Relaxed surfaces of BCuS2 (P-4m2)

Miller indices refer to the conventional cell with roughly a = 3.3 Å, c = 5.2 Å. A slab's termination, or an adsorbate's site, needn't be the most stable one. Unless it was free, the lattice is the bulk crystal's, which may come from another functional.

A (112) slab (7 B, 7 Cu and 14 S atoms), relaxed in r2SCAN:
28
Lattice="4.5895 0 0 0 7.0546 0 0 0 24.8808" pbc="T T F"
S 1.452 0.105 6.818
S 0.999 4.14 7.333
Cu 1.977 2.107 7.509
B 2.046 5.691 7.674
Cu 0.195 0.574 8.716
S 3.504 5.748 8.851
B 4.574 4.076 8.999
S 3.477 2.486 9.098
S 1.188 4.173 10.568
B 2.329 2.567 10.713
Cu 2.283 6.122 10.707
S 1.153 0.999 10.815
S 3.47 2.68 12.313
B 0.021 1.083 12.44
Cu 0.04 4.61 12.44
S 3.47 6.54 12.568
S 1.153 1.167 14.066
Cu 2.283 3.098 14.174
B 2.329 6.654 14.168
S 1.188 5.048 14.313
S 3.477 6.734 15.783
B 4.574 5.145 15.882
S 3.504 3.472 16.03
Cu 0.195 1.592 16.165
B 2.046 3.53 17.207
Cu 1.977 0.059 17.371
S 0.999 5.081 17.548
S 1.452 2.061 18.063
